Relaxed surfaces of Ta2Mg4O9 (P-3c1)

Miller indices refer to the conventional cell with roughly a = 5.2 Å, c = 14.0 Å. A slab's termination, or an adsorbate's site, needn't be the most stable one. Unless it was free, the lattice is the bulk crystal's, which may come from another functional.

A (10-12) slab (40 Mg, 90 O and 20 Ta atoms), relaxed in r2SCAN with the first 58 atoms held:
150
Lattice="5.1557 0 0 0 16.6303 0 0 0 34.8529" pbc="T T F"
O 4.41 1.293 13.72
O 3.323 9.609 13.72
Mg 2.578 7.647 14.165
Mg 0 15.962 14.165
Ta 0 5.352 14.469
Ta 2.578 13.667 14.469
O 0.744 3.39 14.747
O 1.834 11.705 14.747
O 1.61 0.489 14.983
O 1.713 5.969 15.014
O 0.968 8.805 14.983
O 0.865 14.285 15.014
Mg 2.578 3.985 15.363
Mg 0 12.3 15.363
Mg 0 1.78 15.724
Mg 2.578 10.096 15.724
O 4.188 5.276 16.103
O 3.442 8.111 16.073
O 3.546 13.591 16.103
O 4.291 16.426 16.073
O 3.322 2.376 16.34
O 4.412 10.691 16.34
Ta 2.578 0.413 16.618
Ta 0 8.728 16.618
Mg 2.578 6.433 16.921
Mg 0 14.748 16.921
O 1.09 1.684 17.426
O 1.832 4.472 17.366
O 1.488 9.999 17.426
O 0.746 12.787 17.366
O 0.746 7.211 17.487
O 1.832 15.526 17.487
Mg 0 5.25 17.932
Mg 2.578 13.565 17.932
Ta 2.578 2.955 18.235
Ta 0 11.27 18.235
O 3.322 0.992 18.513
O 4.412 9.307 18.513
O 3.546 6.407 18.75
O 4.188 14.722 18.75
O 4.291 3.572 18.78
O 3.442 11.887 18.78
Mg 0 1.587 19.129
Mg 2.578 9.903 19.129
Mg 0 7.698 19.49
Mg 2.578 16.013 19.49
O 0.865 5.714 19.839
O 1.713 14.029 19.839
O 1.61 2.879 19.87
O 0.968 11.194 19.87
O 1.834 8.293 20.106
O 0.744 16.609 20.106
Ta 2.578 6.331 20.384
Ta 0 14.646 20.384
Mg 0 4.036 20.688
Mg 2.578 12.351 20.688
O 4.41 2.074 21.133
O 3.323 10.39 21.133
O 1.609 5.29 7.536
O 0.969 13.605 7.536
Mg 0.04 6.164 8.27
Mg 2.538 14.479 8.27
O 4.284 4.363 8.546
O 3.449 12.679 8.546
O 3.49 7.018 8.811
O 4.244 15.333 8.811
Ta 2.638 5.16 9.032
Ta 5.095 13.475 9.032
Mg 0.085 2.997 9.562
Mg 2.492 11.312 9.562
O 0.681 1.049 9.799
O 1.897 9.364 9.799
O 1.132 6.479 9.88
O 1.446 14.794 9.88
O 1.89 3.605 9.972
O 0.688 11.921 9.972
Ta 2.619 7.758 10.549
Ta 5.115 16.073 10.549
Mg 2.442 1.727 10.601
Mg 0.136 10.042 10.601
O 3.347 5.778 11.006
O 4.386 14.093 11.006
O 3.409 0.073 11.192
O 4.162 2.849 11.234
O 4.324 8.388 11.192
O 3.571 11.164 11.234
Mg 0.026 6.421 11.577
Mg 2.552 14.736 11.577
Mg 2.577 4.236 11.965
Mg 0 12.551 11.965
O 1.669 7.712 12.248
O 0.909 16.027 12.248
O 1.711 2.205 12.388
O 0.867 10.52 12.388
O 0.728 4.777 12.569
O 1.85 13.092 12.569
Ta 5.133 2.814 12.876
Ta 2.6 11.129 12.876
Mg 2.563 0.488 13.163
Mg 0.015 8.803 13.163
O 4.434 6.885 13.608
O 3.299 15.2 13.608
O 3.664 4.082 13.672
O 4.069 12.398 13.672
O 3.299 4.798 21.245
O 4.069 7.601 21.181
O 4.434 13.113 21.245
O 3.664 15.916 21.181
Mg 2.563 2.88 21.69
Mg 0.015 11.195 21.69
Ta 5.133 0.554 21.976
Ta 2.6 8.869 21.976
O 1.85 6.906 22.284
O 0.728 15.221 22.284
O 1.711 1.163 22.465
O 0.867 9.478 22.465
O 0.909 3.971 22.605
O 1.669 12.286 22.605
Mg 0 7.447 22.888
Mg 2.577 15.762 22.888
Mg 2.552 5.262 23.276
Mg 0.026 13.577 23.276
O 4.162 0.519 23.619
O 3.571 8.834 23.619
O 3.409 3.295 23.661
O 4.324 11.61 23.661
O 4.386 5.905 23.847
O 3.347 14.22 23.847
Mg 2.442 1.641 24.252
Ta 5.115 3.925 24.304
Mg 0.136 9.956 24.252
Ta 2.619 12.24 24.304
O 0.688 8.078 24.881
O 1.89 16.393 24.881
O 1.446 5.204 24.973
O 1.132 13.519 24.973
O 0.681 2.319 25.054
O 1.897 10.634 25.054
Mg 0.085 0.371 25.291
Mg 2.492 8.686 25.291
Ta 5.095 6.523 25.821
Ta 2.638 14.839 25.821
O 4.244 4.666 26.042
O 3.49 12.981 26.042
O 3.449 7.32 26.306
O 4.284 15.635 26.306
Mg 2.538 5.519 26.583
Mg 0.04 13.834 26.583
O 0.969 6.393 27.317
O 1.609 14.709 27.317
